Relaxed surfaces of SnP (Fm-3m)

Miller indices refer to the conventional cell with roughly a = 5.5 Å. A slab's termination, or an adsorbate's site, needn't be the most stable one. Unless it was free, the lattice is the bulk crystal's, which may come from another functional.

A (111) slab (5 P and 5 Sn atoms), relaxed in PBEsol with the first 4 atoms held:
10
Lattice="3.8986 0 0 -1.9493 3.3763 0 0 0 28.6045" pbc="T T F"
Sn 0 2.251 11.915
P 0 0 13.506
Sn 1.949 1.125 15.098
P 0 2.251 16.69
P 0 0 6.916
Sn 1.949 1.125 8.066
P 1.949 1.125 10.588
Sn 0 0 18.259
P 1.949 1.125 20.041
Sn 0 2.251 21.51

A (100) slab (6 P and 6 Sn atoms), relaxed in PBEsol:
12
Lattice="3.8986 0 0 0 3.8986 0 0 0 28.0638" pbc="T T F"
P 1.949 1.949 7.067
Sn 0 0 7.223
Sn 1.949 1.949 9.781
P 0 0 9.88
P 1.949 1.949 12.637
Sn 0 0 12.692
P 0 0 15.426
Sn 1.949 1.949 15.372
P 1.949 1.949 18.184
Sn 0 0 18.283
Sn 1.949 1.949 20.84
P 0 0 20.997

A (210) slab (13 P and 13 Sn atoms), relaxed in PBEsol:
26
Lattice="5.5135 0 0 -2.7568 6.1643 0 0 0 29.0743" pbc="T T F"
P 0 6.153 7.112
Sn 0 0.048 7.283
Sn 2.757 2.286 8.382
P 0 2.463 8.388
Sn 0 4.945 9.446
P 2.757 4.962 9.627
Sn 0 1.252 10.776
P 2.757 1.262 10.855
P 0 3.729 12.091
Sn 2.757 3.703 12.069
P 0 0.007 13.326
Sn 0 6.138 13.317
Sn 0 2.466 14.537
P 2.757 2.466 14.537
P 0 4.925 15.748
Sn 2.757 4.958 15.758
P 0 1.202 16.984
Sn 2.757 1.228 17.005
P 2.757 3.67 18.219
Sn 0 3.679 18.298
P 0 6.133 19.447
Sn 2.757 6.151 19.628
P 0 2.469 20.686
Sn 2.757 2.645 20.692
Sn 0 4.883 21.792
P 2.757 4.943 21.962

A (311) slab (18 P and 18 Sn atoms), relaxed in PBEsol:
36
Lattice="3.8986 0 0 0 12.9303 0 0 0 29.2414" pbc="T T F"
P 0 1.302 7.178
Sn 0 9.478 8.011
Sn 1.949 2.742 8.077
P 0 4.746 8.774
P 1.949 11.105 8.867
Sn 0 0.065 9.474
Sn 1.949 6.379 9.697
P 0 8.241 10.403
P 1.949 1.801 10.554
Sn 0 3.572 11.186
Sn 1.949 10.034 11.261
P 1.949 5.33 12.116
P 0 11.728 12.177
Sn 1.949 0.595 12.986
Sn 0 7.051 12.987
P 0 2.341 13.799
P 1.949 8.828 13.796
Sn 1.949 4.114 14.621
Sn 0 10.579 14.621
P 0 5.888 15.442
P 1.949 12.331 15.446
Sn 0 1.178 16.254
Sn 1.949 7.633 16.255
P 1.949 2.899 17.126
P 0 9.431 17.065
Sn 1.949 11.125 17.981
Sn 0 4.656 18.055
P 1.949 6.427 18.687
P 0 12.918 18.839
Sn 1.949 1.849 19.545
Sn 0 8.164 19.768
P 1.949 10.053 20.375
P 0 3.483 20.468
Sn 1.949 5.486 21.165
Sn 0 11.68 21.23
P 0 6.926 22.064
